Relaxed structures from a DFT study of antisite disorder in CuAl2 (I4/mcm); long-range order parameter 0.51, where 1 is ordered and 0 random

They can include metastable forms, forms that only their symmetry keeps from distorting, and reference structures, such as a clean host or a free molecule. Many lattices were held, and may come from another functional. Learned potentials proposed many of the starting structures, and made any amorphous part.

A periodic cell (140 Al and 70 Cu atoms), relaxed in PBEsol with the lattice free:
210
Lattice="-11.869 -5.9036 4.9866 -6.2026 12.4368 -4.8706 -2.6886 -9.0557 -12.0139" pbc="T T T"
Cu -8.469 3.352 -15.508
Al -7.912 -0.849 -14.808
Al -9.543 1.297 -14.441
Al -9.505 -3.458 -13.351
Cu -11.709 0.601 -13.067
Al -8.858 3.469 -12.987
Al -15.981 -0.153 -12.648
Cu -8.047 0.532 -12.535
Al -7.136 -1.929 -12.364
Al -11.547 3.172 -12.42
Al -10.096 -1.021 -12.205
Cu -13.824 -4.548 -12.112
Cu -7.391 -4.403 -12.109
Al -13.851 1.497 -12.116
Al -3.536 -7.024 -11.971
Al -12.942 -1.424 -11.987
Al -4.906 -3.688 -11.918
Al -9.332 -6.172 -11.799
Cu -11.435 -3.519 -11.649
Al -17.913 -1.981 -11.407
Al -9.878 1.564 -11.269
Al -12.025 -6.075 -11.157
Cu -6.075 -0.009 -10.999
Cu -9.054 -2.8 -10.911
Cu -17.537 -5.951 -10.772
Al -15.244 -2.477 -10.777
Al -8.03 -8.325 -10.68
Al -5.903 -6.175 -10.723
Cu -12.118 0.41 -10.536
Al -7.277 2.079 -10.482
Al -8.453 4.534 -10.349
Al -4.862 -8.746 -10.163
Al -15.2 0.416 -10.063
Al -11.038 4.991 -9.965
Al -8.243 -0.592 -9.904
Al -6.868 -3.258 -9.791
Cu -4.672 -1.548 -9.751
Al -3.657 -4.85 -9.687
Al -9.124 7.164 -9.679
Al -10.173 -4.561 -9.585
Al -13.012 -3.887 -9.632
Al -11.078 -1.79 -9.601
Al -9.25 -10.586 -9.499
Al -16.837 -8.049 -9.495
Al -10.726 -7.931 -9.466
Al -15.738 -4.912 -9.507
Al -12.31 2.71 -9.49
Cu -6.84 -10.034 -9.375
Al -13.886 -6.828 -9.362
Cu -13.503 -1.336 -9.425
Al -8.114 -6.106 -9.282
Al -18.433 -3.67 -9.188
Cu -16.875 -1.461 -9.154
Al -12.763 -9.927 -8.979
Al -10.386 0.837 -8.838
Cu -6.286 0.605 -8.591
Cu -9.774 3.234 -8.599
Cu -5.891 -5.225 -8.456
Cu -17.713 -5.905 -8.391
Cu -11.86 -5.826 -8.391
Cu -9.04 -2.611 -8.403
Al -15.2 2.478 -8.353
Al -7.023 5.833 -8.379
Cu -14.956 -2.928 -8.308
Al -17.52 0.789 -8.333
Cu -14.781 -8.756 -8.189
Cu -8.567 -8.546 -8.206
Cu -7.26 3.342 -8.24
Cu -12.429 -12.504 -8.138
Al -13.17 0.645 -8.014
Al -5.036 -3.047 -7.859
Al -4.059 -6.745 -7.667
Al -1.954 -4.954 -7.512
Al -4.143 -0.525 -7.513
Al -12.596 4.897 -7.477
Al -7.156 -1.463 -7.33
Al -9.734 5.551 -7.334
Al -8.291 1.287 -7.213
Al -10.608 -9.856 -7.084
Al -12.617 -7.897 -7.066
Al -6.755 -7.087 -7.138
Al -15.778 -6.737 -7.098
Al -9.721 -6.576 -7.091
Al -13.82 -4.824 -7.067
Al -7.892 -4.47 -7.058
Al -18.342 -1.57 -7.147
Al -15.53 -0.769 -7.081
Al -5.126 2.372 -7.069
Al -10.937 -3.752 -7.038
Cu -16.995 -3.734 -7.035
Al -12.882 -1.957 -7.019
Al -6.497 10.106 -6.957
Al -10.124 -0.782 -6.879
Cu -13.912 -10.896 -6.828
Al -11.424 2.523 -6.793
Al -8.013 7.569 -6.531
Al -16.856 2.336 -6.332
Al -3.008 -2.737 -6.065
Cu -6.063 0.333 -6.063
Cu -9.062 3.449 -6.12
Al -14.302 3.531 -6.064
Al -6.661 4.619 -6.111
Al -5.329 -4.785 -5.954
Cu -11.738 6.748 -6.01
Cu -11.452 -11.928 -5.943
Cu -11.753 -5.851 -5.903
Cu -8.951 -2.609 -5.874
Cu -14.684 -8.725 -5.848
Cu -14.902 -2.864 -5.849
Cu -12.096 0.269 -5.808
Cu -18.571 0.539 -5.75
Cu -14.547 1.151 -5.842
Al -8.36 -8.728 -5.735
Al -5.414 -1.959 -4.996
Al -3.723 0.493 -4.998
Al -12.654 -9.819 -4.896
Al -13.81 5.819 -4.888
Al -13.556 -12.731 -4.817
Al -10.719 -7.992 -4.805
Al -13.918 -6.623 -4.787
Al -15.964 -4.837 -4.849
Al -7.156 2.258 -4.831
Al -11.176 4.482 -4.824
Al -7.552 -6.324 -4.711
Al -9.643 -4.655 -4.686
Al -17.047 -2.165 -4.663
Al -8.025 -0.579 -4.734
Al -9.988 1.311 -4.709
Cu -6.916 9.022 -4.652
Cu -12.978 -3.961 -4.625
Cu -7.102 -3.788 -4.558
Al -11.153 -2.001 -4.574
Al -8.664 5.658 -4.595
Al -10.104 8.025 -4.626
Al -13.965 -0.938 -4.55
Al -4.66 3.95 -4.545
Cu -6.303 6.574 -4.491
Al -16.419 0.424 -4.371
Al -12.68 2.299 -4.226
Al -18.431 2.567 -4.168
Cu -5.381 -5.494 -3.605
Cu -5.947 0.473 -3.607
Al -15.311 2.703 -3.65
Cu -9.158 3.401 -3.623
Cu -14.527 -8.65 -3.456
Al -11.667 -5.861 -3.544
Al -2.762 -2.884 -3.54
Cu -11.864 6.58 -3.547
Cu -8.991 9.977 -3.548
Cu -14.922 -2.961 -3.359
Cu -8.907 -2.585 -3.368
Cu -11.935 0.117 -3.379
Cu -6.794 4.289 -3.429
Al -2.662 2.504 -3.324
Al -8.149 7.738 -2.753
Al -1.754 -0.124 -2.641
Cu -4.656 5.631 -2.588
Al -9.341 -6.877 -2.52
Al -4.272 -0.883 -2.518
Al -14.165 7.224 -2.509
Al -9.76 -0.417 -2.44
Al -15.589 5.053 -2.362
Al -12.386 -8.131 -2.275
Al -7.684 -4.706 -2.257
Al -6.886 -1.466 -2.312
Al -12.752 4.398 -2.313
Cu -11.12 8.799 -2.291
Al -13.778 -4.946 -2.196
Al -10.886 -3.717 -2.212
Al -5.051 -3.478 -2.213
Al -12.877 -1.927 -2.209
Al -7.868 1.497 -2.189
Al -15.798 -0.96 -2.073
Al -5.149 2.849 -2.073
Al -9.947 5.602 -2.133
Al -13.863 0.936 -2.027
Al -10.738 2.415 -1.927
Al -17.175 1.685 -1.811
Cu -8.505 3.712 -1.33
Cu -11.566 -5.938 -1.184
Cu -2.806 -2.585 -1.152
Cu -14.918 2.992 -1.205
Cu -12.137 6.63 -1.152
Cu -5.786 0.563 -1.072
Cu -2.89 3.28 -1.08
Cu -11.718 0.252 -0.962
Al -8.872 -2.517 -0.929
Cu -14.717 -3.035 -0.828
Al -3.319 0.877 -0.686
Cu -1.301 -0.854 -0.192
Al -10.414 -7.824 -0.126
Cu -13.84 4.956 -0.092
Al -9.654 -4.917 0.021
Al -11.333 -2.062 0.1
Cu -13.057 -7.421 0.164
Al -4.827 -1.658 0.153
Cu -7.292 -1.039 0.227
Al -15.683 0.974 0.24
Al -12.671 2.385 0.169
Al -16.61 4.446 0.245
Cu -13.152 -4.784 0.251
Al -6.641 -3.744 0.27
Al -13.866 -0.904 0.256
Al -9.518 0.186 0.365
Cu -11.344 -6.212 1.421
Cu -11.886 0.133 1.419
Al -8.832 -2.727 1.683
Al -11.434 -3.856 2.012
Al -12.789 -1.739 2.814
Al -11.062 -5.696 3.826

A periodic cell (140 Al and 70 Cu atoms), relaxed in PBEsol with the lattice free:
210
Lattice="-2.862 -2.7687 -12.1828 -2.9189 -15.3422 2.8299 -14.8097 3.0563 2.4882" pbc="T T T"
Cu -2.845 -2.781 -10.831
Al -7.006 -4.504 -10.664
Al -13.811 -0.887 -9.977
Al -10.818 -1.758 -9.799
Al -3.41 -4.932 -9.707
Al -9.885 -4.863 -9.638
Al -9.545 -10.983 -9.457
Al -4.739 -7.869 -9.492
Al -5.227 -2.677 -9.483
Al -10.793 -8.083 -9.406
Al -7.995 -6.847 -9.409
Cu -12.388 -3.739 -9.394
Al -6.49 -16.027 -9.327
Al -7.691 -12.934 -9.335
Al -16.337 -4.626 -9.172
Cu -6.503 -9.827 -9.115
Al -4.057 -10.425 -8.77
Cu -14.681 -2.827 -8.748
Al -5.737 -5.543 -8.584
Al -17.169 -7.017 -8.453
Cu -8.923 -2.855 -8.486
Cu -5.61 -12.178 -8.256
Cu -11.596 -12.111 -8.265
Al -12.174 -5.976 -8.32
Cu -2.547 -2.537 -8.337
Cu -8.752 -8.968 -8.221
Al -15.085 -8.717 -8.195
Al -17.892 -9.508 -8.131
Al -8.593 -15.252 -7.999
Al -12.673 -1.872 -7.605
Al -5.101 -14.459 -7.534
Cu -19.772 -11.055 -7.429
Al -3.345 -6.731 -7.352
Al -15.474 -0.67 -7.427
Al -6.893 -2.013 -7.251
Al -10.014 -0.861 -7.26
Al -13.54 -11.019 -7.201
Al -6.721 -7.9 -7.224
Al -14.793 -6.183 -7.183
Al -7.987 -4.916 -7.205
Cu -4.431 -1.358 -7.247
Al -15.629 -13.148 -7.071
Al -7.755 -11.173 -7.141
Al -9.745 -6.928 -7.085
Al -10.857 -3.943 -7.135
Al -4.268 -3.833 -7.085
Al -12.734 -14.168 -7.017
Cu -15.98 -10.657 -7.004
Al -10.572 -10.136 -6.981
Al -12.525 -8.27 -7.02
Al -10.941 -16.226 -6.926
Al -9.659 -13.077 -6.897
Cu -13.419 -4.063 -6.858
Al -18.439 -14.165 -6.819
Cu -6.646 -16.084 -6.736
Cu -5.56 -10.017 -6.696
Al -15.89 -3.444 -6.707
Cu -17.205 -5.549 -6.422
Cu -8.938 -2.954 -6
Al -1.801 -2.947 -5.996
Cu -12.216 -0.057 -5.987
Cu -14.84 -15.199 -5.885
Al -5.344 -12.443 -5.89
Cu -17.607 -12.021 -5.888
Al -5.641 -5.783 -5.934
Cu -11.743 -12.145 -5.832
Cu -8.553 -9.112 -5.763
Cu -8.959 -15.258 -5.688
Cu -14.47 -9.108 -5.741
Al -12.379 -5.883 -5.678
Cu -14.178 -1.777 -5.601
Al -16.33 -7.57 -5.257
Al -17.778 -9.696 -5.236
Cu -16.689 -1.702 -5.224
Al -4.888 -1.987 -4.901
Al -8.025 -0.983 -4.896
Al -5.164 -15.358 -4.773
Al -14.899 -11.432 -4.808
Al -12.305 -9.947 -4.757
Al -5.001 -8.187 -4.817
Al -3.322 -4.961 -4.755
Al -10.709 -7.786 -4.712
Al -7.89 -6.901 -4.702
Al -9.826 -5.004 -4.703
Al -10.988 -14.235 -4.572
Cu -13.579 -13.593 -4.649
Al -7.75 -13.328 -4.61
Al -9.692 -11.374 -4.571
Cu -4.314 -10.626 -4.597
Al -15.474 -5.136 -4.609
Al -6.942 -3.86 -4.643
Al -10.695 -1.568 -4.639
Cu -16.194 -13.595 -4.502
Al -6.818 -10.522 -4.491
Cu -18.79 -13.516 -4.392
Al -12.679 -3.421 -4.391
Cu -18.016 -6.016 -3.979
Al -13.918 -7.484 -3.87
Cu -2.827 -2.725 -3.731
Al -13.137 -0.519 -3.64
Cu -15.714 -9.359 -3.527
Cu -5.796 -6.059 -3.476
Cu -8.958 -2.96 -3.457
Cu -12.019 -12.168 -3.392
Al -8.834 -9.141 -3.362
Al -15.225 -2.493 -3.418
Cu -8.955 -15.204 -3.257
Al -5.29 -12.731 -3.321
Al -17.303 -11.664 -3.336
Cu -3.095 -8.979 -3.345
Cu -11.931 -5.954 -3.324
Cu -10.935 0.857 -3.129
Cu -6.677 -2.043 -2.861
Cu -14.541 1.356 -2.707
Al -3.456 -6.751 -2.561
Al -4.848 -3.837 -2.565
Cu -12.648 -14.531 -2.488
Al -13.531 -10.412 -2.461
Cu -12.019 -8.361 -2.546
Al -16.326 -7.066 -2.497
Al -14.003 -4.783 -2.452
Al -17.558 -14.333 -2.423
Al -14.771 -13.043 -2.385
Al -16.941 -4.296 -2.412
Al -0.889 -1.897 -2.4
Al -3.896 -0.805 -2.43
Al -7.877 -5.198 -2.302
Al -2.021 -4.549 -2.27
Al -9.935 -13.105 -2.234
Al -10.776 -4.147 -2.209
Al -10.758 -10.423 -2.056
Al -4.947 -10.119 -2.116
Al -6.719 -8.097 -2.127
Al -6.968 -14.228 -2.039
Al -7.825 -11.366 -2.05
Al -9.893 -6.95 -2.048
Al -4.934 -15.846 -1.916
Al -10.316 -1.184 -1.881
Al -17.579 -9.427 -1.841
Al -3.225 -12.793 -1.617
Al -12.856 -2.351 -1.645
Cu -15.134 -0.731 -1.597
Cu -15.634 -10.894 -1.424
Cu -14.523 -8.504 -1.301
Cu -12.587 0.144 -1.305
Cu -6.173 0.127 -1.289
Al -8.41 -2.874 -1.093
Al -12.418 -12.464 -0.977
Al -12.764 -6.589 -0.975
Al -5.453 -6.053 -0.971
Cu -3.129 -2.687 -1.039
Cu -5.712 -12.23 -0.897
Cu -17.929 -11.738 -0.863
Cu -8.778 -9.142 -0.907
Al -2.567 -8.852 -0.916
Cu -15.087 -3.104 -0.85
Al -9.01 -15.156 -0.819
Al -5.746 -2.156 -0.542
Al -10.391 1.302 -0.528
Al -15.49 -5.532 -0.341
Cu -16.62 -7.826 -0.056
Cu -10.917 -2.934 -0.103
Al -1.968 -0.82 0.042
Al -9.81 -11.421 0.244
Al -12.976 -10.085 0.241
Al -10.995 -8.281 0.216
Al -7.81 -7.035 0.265
Al -9.919 -5.274 0.285
Cu -4.477 -4.172 0.334
Al -1.454 -3.887 0.321
Al -12.886 2.066 0.256
Al -11.279 -14.531 0.396
Al -4.869 -14.245 0.448
Al -7.785 -13.138 0.447
Al -15.372 -12.523 0.427
Al -6.813 -10.37 0.377
Al -5.014 -8.428 0.425
Al -13.162 -4.176 0.391
Al -8.548 -0.678 0.37
Al -3.96 -11.104 0.488
Al -6.985 -4.345 0.475
Al -3.104 -6.433 0.635
Al -14.118 -1.076 0.576
Cu -15.404 -9.898 0.947
Al -11.465 -0.738 1.03
Al -14.329 -7.517 1.103
Cu -6.076 -0.158 1.147
Cu -11.885 -12.237 1.366
Cu -12.065 -6.228 1.442
Cu -8.997 -3.148 1.435
Al -8.864 -9.178 1.526
Cu -2.763 -8.985 1.504
Cu -5.64 -6.217 1.506
Al -15.621 -3.426 1.614
Cu -5.797 -12.295 1.745
Cu -17.612 -12.073 1.684
Al -11.399 -3.798 2.301
Cu -16.404 -7.968 2.37
Al -13.897 -11.278 2.602
Al -9.949 -6.994 2.65
Al -13.967 0.939 2.562
Al -10.846 -10.43 2.733
Al -7.001 -14.441 2.784
Al -9.891 -13.269 2.752
Al -7.912 -11.43 2.842
Al -12.493 -8.405 2.766
Al -16.74 -10.293 3.153
Cu -14.661 -9.25 3.747
Cu -11.929 -12.392 3.836
Cu -17.715 -12.271 4.196

A periodic cell (140 Al and 70 Cu atoms), relaxed in PBEsol with the lattice free:
210
Lattice="11.983 -6.0143 -0.1283 -3.0889 -8.9486 12.0427 -3.0036 -9.2984 -12.2851" pbc="T T T"
Cu -2.79 -9.253 -11.075
Al 3.886 -13.318 -10.047
Al 7.094 -14.43 -9.949
Al 1.837 -11.294 -9.863
Al -1.024 -10.463 -9.806
Cu 2.932 -15.324 -8.838
Cu 5.984 -12.349 -8.757
Cu 2.857 -9.225 -8.693
Cu -2.876 -9.189 -8.613
Cu -0.109 -12.119 -8.086
Cu -2.612 -11.58 -7.994
Al 2.136 -13.236 -7.909
Al 0.377 -9.444 -7.797
Al 7.087 -16.271 -7.569
Al 5.033 -14.389 -7.505
Al 7.986 -13.286 -7.466
Al 3.95 -11.18 -7.503
Al 6.847 -10.322 -7.503
Cu -1.479 -7.712 -7.388
Al -1.32 -14.451 -7.163
Al 5.839 -18.619 -6.728
Al -3.683 -13.457 -6.47
Cu 2.896 -15.175 -6.33
Cu 5.865 -12.276 -6.192
Al 1.343 -11.272 -6.192
Cu -2.807 -9.476 -6.161
Cu 2.672 -9.119 -6.187
Cu 0.63 -13.721 -5.976
Al 0.508 -7.464 -6.027
Al -1.401 -11.804 -5.863
Al 3.478 -12.933 -5.395
Cu -0.456 -16.071 -5.326
Al 1.866 -17.242 -5.182
Al 4.977 -16.239 -5.142
Al 6.923 -14.342 -5.098
Al 4.033 -6.965 -5.075
Al -0.942 -4.55 -5.099
Al 7.984 -17.263 -4.963
Al 6.77 -8.171 -5.012
Al -2.174 -7.158 -4.99
Al 3.846 -18.857 -4.913
Al 7.852 -11.306 -4.91
Al 4.714 -9.864 -4.893
Al -0.604 -9.523 -4.595
Al 1.855 -14.747 -4.098
Cu 2.499 -10.812 -4.097
Al -2.479 -13.584 -3.956
Cu 5.996 -18.291 -3.894
Cu 8.926 -15.157 -3.875
Cu 0.011 -6.624 -3.858
Al 0.376 -12.37 -3.813
Cu 8.823 -9.233 -3.834
Al 2.016 -8.35 -3.847
Al 5.533 -12.171 -3.731
Al -1.967 -16.498 -3.332
Cu 0.533 -4.324 -3.119
Cu 2.524 -6.067 -2.978
Al -5.044 -16.485 -2.801
Al 4.776 -14.601 -2.767
Cu 3.05 -12.874 -2.815
Cu 4.545 -7.919 -2.775
Al 8.289 -7.027 -2.769
Al 1.91 -19.26 -2.67
Al 3.81 -17.217 -2.668
Al 6.885 -16.18 -2.691
Al 8.038 -13.083 -2.651
Al 10.093 -11.267 -2.703
Al 10.927 -8.315 -2.695
Al 0.726 -16.641 -2.623
Al -1.858 -11.068 -2.584
Al 5.497 -20.279 -2.352
Al 6.668 -9.646 -2.427
Cu 4.663 -4.684 -2.383
Cu -1.029 -8.43 -2.314
Al -0.622 -14.387 -2.152
Cu -3.891 -12.478 -2.214
Al 0.811 -10.098 -2.198
Al 4.011 -10.436 -2.053
Cu 3.106 -21.325 -1.569
Cu -0.625 -18.511 -1.549
Al -3.396 -14.808 -1.512
Cu 0.32 -6.311 -1.453
Cu 5.86 -18.082 -1.404
Cu 8.769 -15.151 -1.447
Al 2.361 -14.936 -1.446
Cu 6.088 -11.985 -1.384
Cu 9.002 -9.021 -1.392
Al 6.111 -6.475 -1.397
Cu 2.533 -8.481 -1.346
Al 1.057 -12.511 -1.155
Al 1.845 -4.373 -0.944
Al 3.599 -6.32 -0.68
Al 6.65 -14.252 -0.455
Al 5.272 -22.29 -0.436
Al 8.266 -11.125 -0.399
Al 0.768 -20.32 -0.317
Al 3.902 -19.089 -0.324
Al -1.406 -16.456 -0.312
Al 3.918 -12.817 -0.327
Cu 4.817 -8.506 -0.287
Al -1.862 -7.176 -0.319
Al 1.801 -17.41 -0.249
Cu -4.061 -16.917 -0.208
Al 4.727 -16.104 -0.228
Al -2.02 -12.883 -0.169
Al -0.881 -4.09 -0.218
Al 7.849 -17.142 -0.144
Al -1.268 -10.085 -0.114
Al 10.185 -7.107 -0.146
Al 8.219 -5.293 -0.099
Cu 6.68 -20.223 0.02
Cu 0.466 -8.397 0.038
Al 5.095 -4.057 0.032
Al 2.199 -10.537 0.148
Al 1.02 -2.071 0.15
Cu -2.525 -19.008 0.239
Cu 0.283 -14.377 0.227
Al 7.192 -8.375 0.211
Al 5.702 -10.741 0.707
Al 3.01 -21.289 0.846
Cu -0.207 -18.33 0.899
Cu 2.691 -15.198 0.936
Cu 5.817 -18.043 1.003
Cu 8.749 -15.069 0.981
Cu -2.999 -14.998 0.999
Cu -0.048 -11.873 1.012
Cu 6.082 -6.208 1.031
Al 0.54 -6.063 1.009
Cu 9.268 -9.134 1.116
Al 2.648 -7.974 1.181
Cu 3.009 -3.163 1.18
Cu 9.967 -11.571 1.465
Al 7.671 -12.908 1.656
Al 0.565 -16.214 1.944
Cu -2.344 -17.294 1.993
Al 4.883 -13.88 2.018
Al 1.875 -12.987 2.001
Al 1.801 -19.183 2.134
Al -5.046 -16.141 2.079
Al 3.818 -5.348 2.097
Al 5.056 -20.189 2.169
Al 3.744 -17.342 2.163
Al 6.64 -15.968 2.175
Al -4.088 -13.059 2.162
Al -0.992 -13.945 2.293
Al -2.182 -11.14 2.278
Al 5.135 -8.227 2.321
Al -1.013 -7.896 2.266
Cu 10.858 -7.575 2.26
Al 3.711 -11.081 2.39
Al 0.797 -9.84 2.359
Al 8.17 -7.051 2.43
Al 1.197 -4.002 2.616
Al 7.401 -9.749 2.792
Cu 1.89 -6.539 3.05
Cu 6.019 -11.881 3.247
Al 10.413 -9.683 3.202
Al 2.796 -15.135 3.327
Cu 5.854 -18.13 3.426
Al 8.887 -14.844 3.385
Cu 2.907 -8.904 3.424
Al -2.901 -15.324 3.479
Cu -0.077 -11.92 3.477
Al 8.862 -11.779 3.688
Cu -0.409 -5.881 3.716
Al 6.889 -20.248 4.442
Al -0.521 -15.949 4.447
Al 7.944 -17.142 4.479
Al 4.978 -15.989 4.559
Al -2.138 -12.945 4.601
Al 4.035 -12.899 4.598
Al 2.018 -11.03 4.629
Al 4.946 -9.931 4.596
Al 1.873 -17.375 4.681
Al 6.766 -14.025 4.657
Al 0.982 -13.815 4.694
Al 3.843 -6.833 4.682
Al -0.895 -9.956 4.789
Al 6.756 -7.914 4.79
Al 0.911 -7.923 4.951
Al -1.847 -7.16 5.472
Al 6.976 -11.528 5.612
Cu 2.948 -15.048 5.742
Al 5.855 -18.181 5.83
Cu -3.016 -9.26 5.931
Cu 3 -9.031 5.852
Cu -0.08 -12.056 5.987
Al -1.219 -14.226 6.784
Cu 0.017 -6.259 6.839
Al 6.893 -15.977 7.004
Al 5.014 -14.01 6.968
Cu 7.771 -13.463 7.012
Al 4.026 -11.075 6.998
Al 1.109 -10.174 7.046
Al 2.13 -13.006 7.074
Al -2.271 -11.357 7.092
Al 9.393 -11.384 7.386
Al -0.879 -8.594 7.433
Cu 3.05 -15.058 8.223
Al 6.306 -11.958 8.259
Cu 2.918 -9.088 8.276
Cu -3.012 -9.286 8.401
Al -0.129 -12.379 8.492
Al 2.325 -11.243 9.316
Al 4.165 -13.16 9.53
Al 7.118 -14.171 9.557
Cu -1.757 -11.075 9.682
Al -0.233 -9.201 10.165
Cu 0.423 -11.496 10.824
Cu -2.824 -9.094 10.832
